Relaxed structures from a DFT study of Na on Hf's site in HfO2 (P21/c)

They can include metastable forms and reference structures, such as a clean host or a free molecule. Learned potentials proposed many of the starting structures, and made any amorphous part.

A periodic cell (Hf47NaO96, charge -1), relaxed in HSE06:
144
Lattice="-4.2489 10.3633 -5.2169 4.2489 10.3633 5.2169 11.0918 -5.1816 -5.2374" pbc="T T T"
Na 7.567 5.307 -8.883
O 5.996 6.623 -7.83
O 6.508 3.742 -7.679
O 6.68 9.064 -7.735
O 8.496 11.251 -7.072
O 8.459 0.849 -7.039
O 3.31 6.031 -7.026
O 8.476 6.093 -6.882
Hf 5.101 4.992 -6.778
Hf 5.095 10.142 -6.773
Hf 7.285 2.387 -6.347
Hf 7.27 7.539 -6.318
Hf 2.204 7.576 -6.333
O 9.05 3.454 -6.162
O 9.018 -1.708 -6.058
O -1.193 8.645 -6.057
O 3.884 3.498 -6
O 3.913 8.64 -6.036
O 9.001 8.675 -5.999
O 10.859 -3.827 -5.437
O 5.732 1.266 -5.351
O 10.839 1.251 -5.369
O 5.727 11.629 -5.362
O 5.715 6.429 -5.278
O 0.588 6.496 -5.327
O 10.857 6.451 -5.325
O 0.702 11.624 -5.347
O 10.865 11.58 -5.346
O 6.221 3.929 -5.092
O 1.141 9.117 -5.143
O 6.194 9.122 -5.116
O 8.044 12.073 -4.456
O 8.049 1.744 -4.442
O 2.922 6.898 -4.421
O 7.996 6.954 -4.353
O 2.947 12.085 -4.409
O -1.685 11.461 -4.288
Hf 4.652 2.814 -4.15
Hf 9.763 2.821 -4.186
Hf -0.42 7.995 -4.213
Hf 9.764 13.198 -4.154
Hf 9.801 -2.426 -4.134
Hf 4.657 7.979 -4.136
Hf 9.739 7.996 -4.139
Hf -0.385 13.153 -4.09
Hf 4.654 13.176 -4.147
Hf 6.892 0.219 -3.724
Hf 11.985 0.201 -3.721
Hf 1.765 5.409 -3.694
Hf 6.853 5.404 -3.691
Hf 11.986 5.395 -3.703
O -1.275 10.187 -3.713
Hf 1.755 10.579 -3.691
Hf 6.872 10.588 -3.722
Hf 11.978 10.595 -3.725
Hf 6.865 15.769 -3.713
O 8.591 4.328 -3.457
O 8.603 -0.873 -3.443
O 3.436 4.266 -3.353
O 3.456 9.48 -3.42
O 8.582 9.506 -3.415
O 3.472 14.699 -3.427
O 8.55 14.683 -3.437
O 10.421 1.347 -2.77
O 10.41 11.652 -2.76
O 5.315 1.336 -2.743
O 0.198 6.515 -2.748
O 5.263 6.499 -2.691
O 10.41 6.516 -2.733
O 5.307 11.692 -2.749
O 5.278 16.896 -2.733
O 0.304 11.784 -2.645
O 5.787 -1.321 -2.522
O 0.652 3.822 -2.515
O 5.76 3.847 -2.481
O 10.884 3.853 -2.532
O 0.556 9.017 -2.546
O 5.782 9.014 -2.517
O 10.902 9.028 -2.527
O 5.769 14.212 -2.518
O 0.686 14.254 -2.487
O 2.499 0.9 -1.854
O 7.627 0.871 -1.835
O 2.471 6.021 -1.784
O 7.595 6.031 -1.789
O 12.724 6.06 -1.829
O 2.517 11.215 -1.789
O 7.616 11.252 -1.828
O 2.478 16.409 -1.769
Hf 4.214 -0.182 -1.538
Hf 4.18 4.927 -1.489
Hf -0.922 4.97 -1.529
Hf 9.335 4.975 -1.545
Hf 4.221 10.145 -1.542
Hf 9.335 10.157 -1.548
Hf -0.947 10.282 -1.523
Hf -0.905 15.316 -1.509
Hf 4.214 15.357 -1.548
Hf 1.247 2.364 -1.181
Hf 6.464 2.368 -1.106
Hf 11.548 2.379 -1.118
Hf 6.426 7.547 -1.093
Hf 1.288 7.571 -1.102
Hf 11.561 7.563 -1.105
Hf 1.35 12.76 -1.061
Hf 6.453 12.756 -1.106
Hf 1.28 17.98 -1.078
O 8.161 3.462 -0.822
O 13.187 3.513 -0.822
O 3.024 8.633 -0.829
O 8.146 8.644 -0.824
O 3.074 13.817 -0.834
O 2.983 3.373 -0.695
O 4.859 6.422 -0.105
O 9.973 6.449 -0.131
O 4.883 11.633 -0.144
O 0.14 19.378 -0.007
O 0.274 3.91 0.105
O 5.347 3.921 0.126
O 10.451 3.936 0.088
O 0.244 9.115 0.103
O 5.336 9.106 0.082
O 10.464 9.118 0.086
O 0.251 14.276 0.116
O 5.352 14.333 0.097
O 2.063 6.887 0.781
O 7.161 6.933 0.813
O 12.286 6.911 0.779
O 2.08 12.092 0.81
O 7.184 12.087 0.774
O 2.027 17.425 0.891
Hf 3.767 7.99 1.07
Hf 8.898 8.003 1.064
Hf 3.791 13.18 1.053
Hf 6 5.423 1.542
Hf 6.01 10.577 1.485
O 2.577 4.203 1.832
O 2.605 9.485 1.809
O 7.736 9.517 1.783
O 2.634 14.721 1.758
O 4.44 11.693 2.436
O 4.419 6.54 2.496
O 4.936 9.05 2.677
Hf 3.365 10.145 3.718

A periodic cell (Hf47NaO96, net moment 1 μB), relaxed in HSE06:
144
Lattice="-4.2489 10.3633 -5.2169 4.2489 10.3633 5.2169 11.0918 -5.1816 -5.2374" pbc="T T T"
Na 7.681 5.254 -8.958
O 6.037 6.581 -7.849
O 6.532 3.73 -7.69
O 6.696 9.038 -7.739
O 8.49 11.239 -7.072
O 8.482 0.861 -7.05
O 3.329 6.015 -7.03
O 8.554 6.05 -7.01
Hf 5.115 4.973 -6.786
Hf 5.112 10.124 -6.771
Hf 7.301 7.484 -6.359
Hf 7.291 2.379 -6.342
Hf 2.23 7.565 -6.345
O 9.047 3.46 -6.125
O 9.004 -1.703 -6.039
O 3.896 3.469 -6.006
O 3.928 8.63 -6.043
O 9.01 8.635 -6.017
O -1.28 8.687 -6.003
O 10.799 -3.831 -5.467
O 10.844 1.249 -5.364
O 5.721 11.616 -5.353
O 5.74 1.255 -5.342
O 0.618 6.444 -5.345
O 5.737 6.417 -5.298
O 10.879 6.448 -5.294
O 10.828 11.542 -5.346
O 0.653 11.666 -5.324
O 1.152 9.075 -5.155
O 6.232 3.916 -5.105
O 6.216 9.098 -5.124
O -1.341 9.603 -4.876
O 8.042 12.054 -4.452
O 8.054 1.731 -4.432
O 2.928 6.894 -4.434
O 8.05 6.883 -4.427
O -2.104 12.089 -4.431
O 2.927 12.079 -4.414
Hf 4.667 2.799 -4.16
Hf 9.759 2.805 -4.165
Hf -0.365 7.832 -4.182
Hf 9.811 -2.458 -4.137
Hf 4.663 7.976 -4.149
Hf 9.741 7.991 -4.128
Hf -0.357 13.236 -4.138
Hf 4.656 13.164 -4.146
Hf 9.747 13.191 -4.137
Hf 6.913 0.198 -3.713
Hf 11.968 0.201 -3.722
Hf 1.808 5.369 -3.697
Hf 6.867 5.392 -3.706
Hf 12.006 5.396 -3.673
Hf 1.742 10.572 -3.71
Hf 6.864 10.574 -3.723
Hf 11.98 10.564 -3.706
Hf 6.866 15.76 -3.711
O 8.616 -0.885 -3.436
O 3.487 4.292 -3.4
O 8.599 4.315 -3.446
O 3.429 9.461 -3.414
O 8.566 9.471 -3.406
O 3.468 14.685 -3.419
O 8.546 14.664 -3.429
O 10.42 1.334 -2.761
O 10.413 11.639 -2.756
O 5.312 1.319 -2.718
O 0.232 6.492 -2.723
O 5.302 6.516 -2.719
O 10.412 6.516 -2.725
O 0.173 11.71 -2.713
O 5.292 11.684 -2.746
O 5.288 16.89 -2.732
O 0.397 9.053 -2.586
O 5.798 -1.322 -2.517
O 0.671 3.839 -2.513
O 5.791 3.838 -2.502
O 10.888 3.846 -2.521
O 5.764 9.026 -2.515
O 10.9 9.025 -2.516
O 0.692 14.232 -2.496
O 5.766 14.198 -2.515
O 2.522 0.908 -1.805
O 7.63 0.861 -1.821
O 2.514 6.066 -1.816
O 7.614 6.054 -1.812
O 12.723 6.059 -1.823
O 2.465 11.208 -1.818
O 7.615 11.243 -1.836
O 2.517 16.483 -1.797
Hf 4.22 15.33 -1.556
Hf 4.259 -0.129 -1.512
Hf -0.918 4.941 -1.517
Hf 4.231 4.971 -1.523
Hf 9.341 4.977 -1.542
Hf 4.212 10.151 -1.544
Hf 9.335 10.158 -1.543
Hf -0.933 15.281 -1.518
Hf -0.894 10.266 -1.393
Hf 1.288 2.384 -1.128
Hf 6.481 2.381 -1.111
Hf 11.548 2.374 -1.107
Hf 1.302 7.551 -1.085
Hf 6.442 7.562 -1.1
Hf 11.556 7.56 -1.091
Hf 6.457 12.74 -1.101
Hf 1.345 12.754 -1.073
Hf 1.151 17.887 -1.088
O 3.061 3.487 -0.789
O 8.165 3.461 -0.819
O 13.18 3.508 -0.812
O 2.996 8.664 -0.814
O 8.137 8.673 -0.792
O 3.049 13.828 -0.824
O 9.974 6.444 -0.125
O 4.873 6.455 -0.11
O 4.877 11.628 -0.144
O 0.128 19.337 -0.009
O 0.269 3.915 0.106
O 10.448 3.925 0.096
O 5.4 3.966 0.108
O 0.252 9.112 0.122
O 5.33 9.116 0.086
O 10.465 9.111 0.094
O 0.246 14.256 0.118
O 5.356 14.302 0.096
O 2.066 6.88 0.764
O 7.185 6.92 0.79
O 12.283 6.903 0.79
O 2.094 12.077 0.794
O 7.195 12.059 0.786
O 2.044 17.347 0.84
Hf 3.77 7.997 1.063
Hf 8.907 8.007 1.079
Hf 3.805 13.164 1.067
Hf 6.027 5.445 1.53
Hf 6.014 10.566 1.51
O 2.586 4.235 1.81
O 2.609 9.48 1.82
O 2.629 14.686 1.784
O 7.711 9.465 1.868
O 4.469 11.684 2.448
O 4.401 6.508 2.494
O 4.929 9.014 2.686
Hf 3.366 10.148 3.729

A periodic cell (Hf47NaO96, charge -2, net moment 1 μB), relaxed in HSE06:
144
Lattice="-4.2489 10.3633 -5.2169 4.2489 10.3633 5.2169 11.0918 -5.1816 -5.2374" pbc="T T T"
Na 7.709 5.343 -8.935
O 6.018 6.605 -7.843
O 6.548 3.732 -7.703
O 6.694 9.056 -7.747
O 8.48 0.861 -7.062
O 8.482 11.252 -7.056
O 3.328 6.006 -7.032
O 8.478 6.039 -6.87
Hf 5.131 4.976 -6.801
Hf 5.096 10.133 -6.783
Hf 7.292 2.368 -6.35
Hf 2.217 7.543 -6.343
Hf 7.284 7.523 -6.347
O 9.032 3.43 -6.078
O -1.189 8.605 -6.064
O 3.921 8.621 -6.053
O 8.988 -1.695 -6.05
O 3.909 3.46 -6.037
O 9.021 8.649 -6.047
O 10.738 -3.835 -5.47
O 5.736 1.253 -5.361
O 10.845 1.261 -5.372
O 0.643 6.403 -5.367
O 5.729 11.619 -5.363
O 10.854 11.58 -5.358
O 5.725 6.422 -5.298
O 10.867 6.459 -5.322
O 0.625 11.604 -5.348
O 6.232 3.923 -5.117
O 1.131 9.085 -5.15
O 6.203 9.115 -5.132
O 8.042 1.722 -4.427
O 2.919 6.907 -4.425
O 8.006 6.955 -4.374
O 2.924 12.08 -4.435
O 8.043 12.084 -4.443
O -2.167 12.191 -4.45
Hf 4.665 2.807 -4.167
Hf 9.758 2.804 -4.169
Hf -0.405 7.873 -4.228
Hf 4.651 7.984 -4.154
Hf 9.747 7.99 -4.155
Hf -0.512 13.159 -4.163
Hf 4.646 13.158 -4.167
Hf 9.789 13.198 -4.167
Hf 9.813 -2.447 -4.15
Hf 6.893 0.199 -3.717
Hf 11.98 0.21 -3.726
Hf 1.781 5.363 -3.699
Hf 6.864 5.404 -3.717
Hf 11.993 5.4 -3.706
Hf 1.725 10.585 -3.716
Hf 6.873 10.584 -3.732
Hf 11.981 10.568 -3.729
Hf 6.873 15.755 -3.719
O 8.599 4.333 -3.463
O 3.472 14.674 -3.451
O 8.569 14.679 -3.451
O 8.604 -0.884 -3.439
O 3.5 4.321 -3.437
O 3.453 9.491 -3.44
O 8.588 9.506 -3.439
O -1.253 9.557 -3.436
O 10.412 1.337 -2.759
O 10.413 11.639 -2.768
O 5.302 11.69 -2.758
O 5.289 16.875 -2.752
O 5.313 1.326 -2.745
O 0.211 6.499 -2.745
O 5.298 6.524 -2.722
O 10.399 6.511 -2.744
O 0.205 11.733 -2.701
O 5.794 -1.349 -2.531
O 0.673 3.835 -2.509
O 5.792 3.841 -2.52
O 10.885 3.844 -2.528
O 0.639 9.038 -2.537
O 5.776 9.026 -2.527
O 10.895 9.014 -2.53
O 0.681 14.238 -2.489
O 5.773 14.194 -2.528
O 2.509 0.846 -1.83
O 7.612 0.849 -1.821
O 7.593 6.024 -1.802
O 2.505 6.053 -1.814
O 12.707 6.05 -1.837
O 2.498 11.232 -1.831
O 7.606 11.223 -1.827
O 2.493 16.392 -1.809
Hf 9.329 4.966 -1.553
Hf 9.336 10.149 -1.557
Hf 4.213 10.152 -1.56
Hf 4.209 15.314 -1.564
Hf 4.22 -0.229 -1.548
Hf -0.901 4.938 -1.529
Hf 4.235 4.964 -1.531
Hf -0.957 10.223 -1.458
Hf -0.902 15.324 -1.529
Hf 6.432 2.368 -1.109
Hf 11.554 2.381 -1.11
Hf 1.314 7.547 -1.093
Hf 6.433 7.555 -1.104
Hf 11.558 7.556 -1.106
Hf 6.456 12.745 -1.109
Hf 1.327 12.751 -1.096
Hf 1.285 17.951 -1.103
Hf 1.334 2.333 -1.038
O 3.068 3.476 -0.859
O 8.161 3.436 -0.849
O 13.199 3.509 -0.822
O 8.155 8.629 -0.842
O 3.022 8.655 -0.83
O 3.062 13.806 -0.829
O 4.884 11.617 -0.15
O 4.861 6.442 -0.119
O 9.971 6.435 -0.142
O 0.176 19.371 -0.018
O 0.236 3.948 0.098
O 5.374 3.931 0.086
O 10.443 3.928 0.086
O 0.234 9.118 0.108
O 5.344 9.107 0.071
O 10.455 9.11 0.081
O 0.25 14.271 0.11
O 5.363 14.277 0.095
O 2.056 6.919 0.779
O 7.167 6.911 0.792
O 12.268 6.915 0.787
O 2.087 12.073 0.788
O 7.189 12.088 0.783
O 2.058 17.298 0.808
Hf 3.781 8.001 1.066
Hf 8.899 7.98 1.055
Hf 3.806 13.156 1.077
Hf 5.99 5.394 1.518
Hf 6.01 10.578 1.494
O 2.639 4.369 1.778
O 2.606 9.485 1.801
O 7.739 9.495 1.77
O 2.622 14.671 1.779
O 4.456 11.674 2.444
O 4.432 6.542 2.486
O 4.941 9.037 2.661
Hf 3.375 10.157 3.711

A periodic cell (Hf47NaO96, charge -3), relaxed in HSE06:
144
Lattice="-4.2489 10.3633 -5.2169 4.2489 10.3633 5.2169 11.0918 -5.1816 -5.2374" pbc="T T T"
Na 7.723 5.334 -8.937
O 6.016 6.605 -7.836
O 6.527 3.728 -7.685
O 6.696 9.058 -7.739
O 8.48 0.868 -7.052
O 3.324 6.017 -7.017
O 8.483 11.254 -7.041
Hf 5.127 4.984 -6.79
O 8.493 6.066 -6.847
Hf 5.097 10.129 -6.768
Hf 7.288 2.369 -6.337
Hf 2.195 7.542 -6.31
Hf 7.295 7.52 -6.341
O -1.184 8.616 -6.051
O 8.987 -1.685 -6.029
O 9.014 3.425 -6.032
O 3.908 3.466 -6.025
O 3.915 8.626 -6.035
O 9.022 8.662 -6.034
O 10.735 -3.83 -5.465
O 5.734 1.256 -5.35
O 10.852 1.266 -5.351
O 0.654 6.403 -5.345
O 5.73 6.425 -5.289
O 10.875 6.453 -5.332
O 0.629 11.611 -5.34
O 5.73 11.621 -5.349
O 10.844 11.583 -5.347
O 6.23 3.928 -5.101
O 1.118 9.104 -5.123
O 6.208 9.121 -5.121
O 8.042 1.715 -4.411
O 2.93 6.919 -4.404
O 8.004 6.964 -4.354
O 2.931 12.086 -4.423
O 8.043 12.088 -4.431
O -2.176 12.22 -4.437
Hf 4.662 2.82 -4.151
Hf 9.761 2.809 -4.16
Hf 9.759 7.978 -4.158
Hf -0.505 13.157 -4.155
Hf 9.788 13.202 -4.156
Hf 9.817 -2.442 -4.138
Hf -0.458 8.001 -4.123
Hf 4.662 7.989 -4.145
Hf 4.646 13.163 -4.148
Hf 6.893 0.203 -3.701
Hf 11.988 0.223 -3.717
Hf 1.758 5.393 -3.691
Hf 6.87 5.407 -3.704
Hf 11.981 5.398 -3.722
Hf 1.746 10.565 -3.687
Hf 6.882 10.584 -3.719
Hf 11.989 10.574 -3.726
Hf 6.87 15.763 -3.703
O 8.601 -0.887 -3.42
O 3.494 4.334 -3.433
O 8.592 4.327 -3.438
O -1.486 9.449 -3.376
O 3.506 9.517 -3.435
O 8.597 9.507 -3.432
O 3.477 14.677 -3.434
O 8.561 14.684 -3.439
O 10.416 11.637 -2.761
O 5.317 1.335 -2.734
O 10.413 1.336 -2.743
O 0.192 6.513 -2.719
O 5.306 6.529 -2.711
O 10.398 6.503 -2.741
O 0.213 11.71 -2.716
O 5.319 11.7 -2.743
O 5.287 16.882 -2.739
O 5.792 -1.345 -2.508
O 0.674 3.847 -2.494
O 5.79 3.848 -2.507
O 10.886 3.845 -2.518
O 0.806 9.019 -2.491
O 5.8 9.028 -2.51
O 10.895 9.003 -2.518
O 0.681 14.225 -2.482
O 5.773 14.205 -2.506
O 2.511 0.856 -1.817
O 7.615 0.852 -1.805
O 7.598 6.026 -1.787
O 2.508 6.059 -1.807
O 12.706 6.057 -1.839
O 2.53 11.249 -1.817
O 7.616 11.226 -1.813
O 2.498 16.396 -1.81
Hf 9.344 10.147 -1.55
Hf -0.973 10.152 -1.572
Hf 4.218 -0.225 -1.527
Hf -0.894 4.954 -1.514
Hf 4.231 4.972 -1.526
Hf 9.333 4.967 -1.54
Hf 4.233 10.154 -1.543
Hf -0.895 15.327 -1.52
Hf 4.21 15.328 -1.53
Hf 6.433 2.37 -1.092
Hf 11.551 2.381 -1.099
Hf 1.329 7.574 -1.091
Hf 6.44 7.557 -1.09
Hf 11.567 7.556 -1.098
Hf 1.322 12.732 -1.087
Hf 6.459 12.751 -1.095
Hf 1.302 17.95 -1.076
Hf 1.333 2.343 -1.027
O 3.075 3.478 -0.855
O 8.163 3.441 -0.833
O 13.185 3.52 -0.811
O 3.07 8.648 -0.809
O 8.164 8.629 -0.829
O 3.054 13.819 -0.805
O 4.871 6.444 -0.107
O 9.976 6.441 -0.132
O 4.892 11.619 -0.136
O 0.159 19.366 -0.017
O 5.378 3.935 0.096
O 10.443 3.932 0.101
O 0.238 3.955 0.11
O 0.232 9.106 0.112
O 5.372 9.112 0.09
O 10.459 9.114 0.098
O 0.256 14.275 0.116
O 5.364 14.273 0.115
O 2.07 6.928 0.807
O 7.176 6.912 0.804
O 12.273 6.914 0.796
O 2.094 12.066 0.795
O 7.193 12.093 0.796
O 2.072 17.25 0.789
Hf 3.792 8.004 1.084
Hf 8.903 7.987 1.071
Hf 3.802 13.162 1.091
Hf 5.996 5.394 1.53
Hf 6.013 10.583 1.51
O 2.648 4.377 1.785
O 2.608 9.491 1.807
O 7.745 9.503 1.782
O 2.615 14.656 1.809
O 4.443 6.541 2.502
O 4.458 11.681 2.455
O 4.945 9.044 2.674
Hf 3.37 10.158 3.716
